Relaxed surfaces of HoCoC2 (Amm2)

Miller indices refer to the conventional cell with roughly a = 3.5 Å, b = 4.5 Å, c = 6.0 Å. A slab's termination, or an adsorbate's site, needn't be the most stable one. Unless it was free, the lattice is the bulk crystal's, which may come from another functional.

A (100) slab (12 C, 6 Co and 6 Ho atoms), relaxed in RPBE:
24
Lattice="4.5199 0 0 0 6.0119 0 0 0 26.0874" pbc="T T F"
Ho 0 0 8.004
C 0.693 4.155 9.444
C 3.827 4.155 9.444
Co 2.26 5.311 9.409
C 1.572 1.172 9.459
C 2.948 1.172 9.459
Co 0 2.305 9.472
Ho 2.26 3.009 11.136
Ho 0 0.009 11.351
C 0.693 4.168 13.033
C 3.827 4.168 13.033
Co 2.26 5.31 13.034
C 1.567 1.162 13.054
C 2.953 1.162 13.054
Co 0 2.304 13.054
Ho 2.26 3.015 14.737
Ho 0 0.003 14.952
C 1.567 1.149 16.643
C 2.953 1.149 16.643
C 0.688 4.178 16.629
C 3.832 4.178 16.629
Co 2.26 5.311 16.615
Co 0 2.305 16.678
Ho 2.26 3.006 18.083

A (100) slab with H added as an adsorbate (24 C, 12 Co, 1 H and 12 Ho atoms), relaxed in RPBE with the first 34 atoms held:
49
Lattice="4.5199 6.0119 0 -4.5199 6.0119 0 0 0 26.0874" pbc="T T F"
Ho 0 0 6.754
Ho 0 6.012 6.754
Co 0 2.305 8.222
C -0.693 4.155 8.194
C 0.693 4.155 8.194
Co -2.26 5.311 8.159
Co 2.26 5.311 8.159
C -2.948 7.184 8.209
C -1.572 7.184 8.209
C 1.572 7.184 8.209
C 2.948 7.184 8.209
Co 0 8.317 8.222
C -0.693 10.166 8.194
C 0.693 10.166 8.194
Ho -2.26 3.009 9.886
Ho 2.26 3.009 9.886
Ho 0 0.009 10.101
Ho 0 6.021 10.101
Co 0 2.304 11.804
C -0.693 4.168 11.783
C 0.693 4.168 11.783
Co -2.26 5.31 11.784
Co 2.26 5.31 11.784
C -2.953 7.173 11.804
C -1.567 7.173 11.804
C 1.567 7.173 11.804
C 2.953 7.173 11.804
Co 0 8.316 11.804
C -0.693 10.179 11.783
C 0.693 10.179 11.783
Ho -2.26 3.015 13.487
Ho 2.26 3.015 13.487
Ho 0 0.003 13.702
Ho 0 6.015 13.702
Co 0 2.309 15.225
C -0.688 4.193 15.281
C 0.688 4.193 15.281
C -2.96 7.155 15.333
C 2.961 7.155 15.333
Co -2.26 5.302 15.37
Co 2.26 5.302 15.37
C -1.585 7.192 15.438
C 1.585 7.192 15.438
Co 0 8.296 15.52
C -0.69 10.156 15.472
C 0.69 10.157 15.472
Ho -1.978 3.007 16.899
Ho 1.978 3.007 16.898
H 0 3.023 18.215

A (100) slab with H added as an adsorbate (24 C, 12 Co, 1 H and 12 Ho atoms), relaxed in RPBE with the first 34 atoms held:
49
Lattice="4.5199 6.0119 0 -4.5199 6.0119 0 0 0 26.0874" pbc="T T F"
Ho 0 0 6.754
Ho 0 6.012 6.754
Co 0 2.305 8.222
C -0.693 4.155 8.194
C 0.693 4.155 8.194
Co -2.26 5.311 8.159
Co 2.26 5.311 8.159
C -2.948 7.184 8.209
C -1.572 7.184 8.209
C 1.572 7.184 8.209
C 2.948 7.184 8.209
Co 0 8.317 8.222
C -0.693 10.166 8.194
C 0.693 10.166 8.194
Ho -2.26 3.009 9.886
Ho 2.26 3.009 9.886
Ho 0 0.009 10.101
Ho 0 6.021 10.101
Co 0 2.304 11.804
C -0.693 4.168 11.783
C 0.693 4.168 11.783
Co -2.26 5.31 11.784
Co 2.26 5.31 11.784
C -2.953 7.173 11.804
C -1.567 7.173 11.804
C 1.567 7.173 11.804
C 2.953 7.173 11.804
Co 0 8.316 11.804
C -0.693 10.179 11.783
C 0.693 10.179 11.783
Ho -2.26 3.015 13.487
Ho 2.26 3.015 13.487
Ho 0 0.003 13.702
Ho 0 6.015 13.702
C 0.688 4.171 15.349
Co 2.26 5.312 15.311
Co -0.012 2.308 15.382
C -0.689 4.18 15.39
Co -2.26 5.312 15.373
C -2.95 7.178 15.362
C -1.572 7.179 15.366
C 1.566 7.163 15.389
C 2.954 7.163 15.385
Co 0.01 8.32 15.394
C -0.689 10.182 15.357
C 0.688 10.19 15.396
Ho -2.254 3.003 16.834
Ho 2.246 3.021 16.928
H 2.159 3.106 18.992

A (100) slab (24 C, 12 Co and 12 Ho atoms), relaxed in RPBE with the first 34 atoms held:
48
Lattice="4.5199 6.0119 0 -4.5199 6.0119 0 0 0 26.0874" pbc="T T F"
Ho 0 0 6.754
Ho 0 6.012 6.754
Co 0 2.305 8.222
C -0.693 4.155 8.194
C 0.693 4.155 8.194
Co -2.26 5.311 8.159
Co 2.26 5.311 8.159
C -2.948 7.184 8.209
C -1.572 7.184 8.209
C 1.572 7.184 8.209
C 2.948 7.184 8.209
Co 0 8.317 8.222
C -0.693 10.166 8.194
C 0.693 10.166 8.194
Ho -2.26 3.009 9.886
Ho 2.26 3.009 9.886
Ho 0 0.009 10.101
Ho 0 6.021 10.101
Co 0 2.304 11.804
C -0.693 4.168 11.783
C 0.693 4.168 11.783
Co -2.26 5.31 11.784
Co 2.26 5.31 11.784
C -2.953 7.173 11.804
C -1.567 7.173 11.804
C 1.567 7.173 11.804
C 2.953 7.173 11.804
Co 0 8.316 11.804
C -0.693 10.179 11.783
C 0.693 10.179 11.783
Ho -2.26 3.015 13.487
Ho 2.26 3.015 13.487
Ho 0 0.003 13.702
Ho 0 6.015 13.702
Co 0 2.303 15.43
C -0.688 4.176 15.379
C 0.688 4.176 15.379
Co -2.26 5.309 15.366
Co 2.26 5.309 15.366
C -2.953 7.159 15.395
C -1.567 7.158 15.396
C 1.567 7.158 15.396
C 2.953 7.159 15.395
Co 0 8.315 15.431
C -0.688 10.187 15.378
C 0.688 10.187 15.378
Ho -2.26 3.005 16.834
Ho 2.26 3.005 16.834

A (100) slab with C added as an adsorbate (25 C, 12 Co and 12 Ho atoms), relaxed in RPBE with the first 34 atoms held:
49
Lattice="4.5199 6.0119 0 -4.5199 6.0119 0 0 0 26.0874" pbc="T T F"
Ho 0 0 6.754
Ho 0 6.012 6.754
Co 0 2.305 8.222
C -0.693 4.155 8.194
C 0.693 4.155 8.194
Co -2.26 5.311 8.159
Co 2.26 5.311 8.159
C -2.948 7.184 8.209
C -1.572 7.184 8.209
C 1.572 7.184 8.209
C 2.948 7.184 8.209
Co 0 8.317 8.222
C -0.693 10.166 8.194
C 0.693 10.166 8.194
Ho -2.26 3.009 9.886
Ho 2.26 3.009 9.886
Ho 0 0.009 10.101
Ho 0 6.021 10.101
Co 0 2.304 11.804
C -0.693 4.168 11.783
C 0.693 4.168 11.783
Co -2.26 5.31 11.784
Co 2.26 5.31 11.784
C -2.953 7.173 11.804
C -1.567 7.173 11.804
C 1.567 7.173 11.804
C 2.953 7.173 11.804
Co 0 8.316 11.804
C -0.693 10.179 11.783
C 0.693 10.179 11.783
Ho -2.26 3.015 13.487
Ho 2.26 3.015 13.487
Ho 0 0.003 13.702
Ho 0 6.015 13.702
Co -2.209 5.374 15.318
Co 2.209 5.374 15.318
C -2.948 7.196 15.332
C -1.556 7.213 15.337
C 1.556 7.213 15.337
C 2.948 7.196 15.332
Co 0 8.332 15.344
Co 0 2.335 15.364
C -0.691 4.196 15.39
C 0.691 4.196 15.39
C -0.735 10.269 15.538
C 0.735 10.269 15.538
C 0 9.784 16.786
Ho -2.236 9.011 16.859
Ho 2.236 9.011 16.859

A (100) slab with CH3 added as an adsorbate (25 C, 12 Co, 3 H and 12 Ho atoms), relaxed in RPBE with the first 34 atoms held:
52
Lattice="4.5199 6.0119 0 -4.5199 6.0119 0 0 0 26.0874" pbc="T T F"
Ho 0 0 6.754
Ho 0 6.012 6.754
Co 0 2.305 8.222
C -0.693 4.155 8.194
C 0.693 4.155 8.194
Co -2.26 5.311 8.159
Co 2.26 5.311 8.159
C -2.948 7.184 8.209
C -1.572 7.184 8.209
C 1.572 7.184 8.209
C 2.948 7.184 8.209
Co 0 8.317 8.222
C -0.693 10.166 8.194
C 0.693 10.166 8.194
Ho -2.26 3.009 9.886
Ho 2.26 3.009 9.886
Ho 0 0.009 10.101
Ho 0 6.021 10.101
Co 0 2.304 11.804
C -0.693 4.168 11.783
C 0.693 4.168 11.783
Co -2.26 5.31 11.784
Co 2.26 5.31 11.784
C -2.953 7.173 11.804
C -1.567 7.173 11.804
C 1.567 7.173 11.804
C 2.953 7.173 11.804
Co 0 8.316 11.804
C -0.693 10.179 11.783
C 0.693 10.179 11.783
Ho -2.26 3.015 13.487
Ho 2.26 3.015 13.487
Ho 0 0.003 13.702
Ho 0 6.015 13.702
Co -0.009 2.314 15.271
C -0.688 4.191 15.325
C 0.688 4.185 15.296
Co 2.263 5.305 15.345
C -2.957 7.171 15.336
Co -2.26 5.311 15.375
C -1.58 7.192 15.411
C 1.576 7.177 15.424
C 2.959 7.159 15.354
C -0.689 10.166 15.426
Co 0.005 8.308 15.481
C 0.69 10.169 15.453
Ho -2.106 3.013 16.863
Ho 2.04 3.017 16.922
H -0.321 4.008 18.513
H -0.333 2.187 18.669
C 0.286 3.109 18.776
H 0.461 3.204 19.863
